Tetragonal MnSnGe from first principles

MnSnGe was modelled from MnAlGe (I4mm; itself a constructed crystal) by replacing Al by Sn.

Method
r2SCAN: meta-GGA DFT (VASP), gave the structure
PBEsol: plane-wave DFT (ABINIT), relaxed for itself
PBEsol+SOC: plane-wave DFT (VASP), at the r2SCAN geometry

Computing times, on virtual CPUs of a shared Intel Xeon server
Method | k-points | One run
r2SCAN (VASP) | 13×13×13 | not given
r2SCAN (GPAW) | 13×13×13 | 4.7 min on 8 CPUs
PBEsol (ABINIT) | 13×13×13 | not given
PBEsol+SOC (VASP) | 13×13×13 | not given
rSCAN (VASP) | 13×13×13 | not given
SCAN+rVV10 (VASP) | 13×13×13 | not given
HSE06 (VASP) | 7×7×7 | not given
HSEsol (VASP) | 7×7×7 | not given
PBEsol+DMFT (w2dynamics) | 16×16×16 | not given
One run is the wall time to compute the 3-atom cell from scratch, at fixed geometry with those k-points, plus any analysis of its bands, orbitals and charges, which differs between methods. DMFT's k-points and times are for primitive cells, which can have fewer atoms, and one run covers its bands and all the iterations of its loop.

r2SCAN tends to overstate a metal's moments. The formation energy's elemental references include antiferromagnetic fcc Mn. The Fermi velocity is from interpolated bands, which at times puts it 10 to 20% too low. The density of states is a broadened average over interpolated bands, and can be 20% or more from the value at the Fermi level itself. The spins were started parallel, and another order may lie lower.

Properties
Property | Method and value
Formation energy (eV/atom) | r2SCAN gives 0.179, PBEsol gives 0.119
Spin moment per atom (μB) | r2SCAN gives 1.02, PBEsol gives 0.76, PBEsol+SOC gives 0.88
Volume per atom (Å³) | r2SCAN gives 19.20, PBEsol gives 17.19
Density of states at E_F (states/eV per atom) | r2SCAN gives 0.47, PBEsol gives 0.49, PBEsol+SOC gives 0.55
Mean Fermi velocity (10⁵ m/s) | r2SCAN gives 7.4, PBEsol gives 5.1

It has no band gap in r2SCAN. Local-orbital vdW-DF2 in the program SIESTA has no result, as it relaxes the crystal to another structure. The machine-learned potential SevenNet-0 has no result, as its cell changes shape by over a third as it relaxes. Dynamical mean-field theory (PBEsol+DMFT in w2dynamics; U = 6 eV and J = 0.76 eV on Mn d) describes the paramagnet at 600 K. Such results depend on U and J. The paramagnet is a bad metal, in which d electrons of Mn scatter too strongly to form quasiparticles, so it has no mass enhancement. It has unscreened d moments of up to 2.9 μB.

Stability
In r2SCAN it is unstable against its elements.

Structure
The crystal is tetragonal (I4mm). Its primitive cell in extended XYZ format, in Å:
3
Lattice="0 -3.3664 0 -3.3664 0 0 1.6832 -1.6832 -5.0828" pbc="T T T"
Sn -1.683 -1.683 -1.683
Mn -1.683 -1.683 -4.779
Ge 0 -3.366 -3.849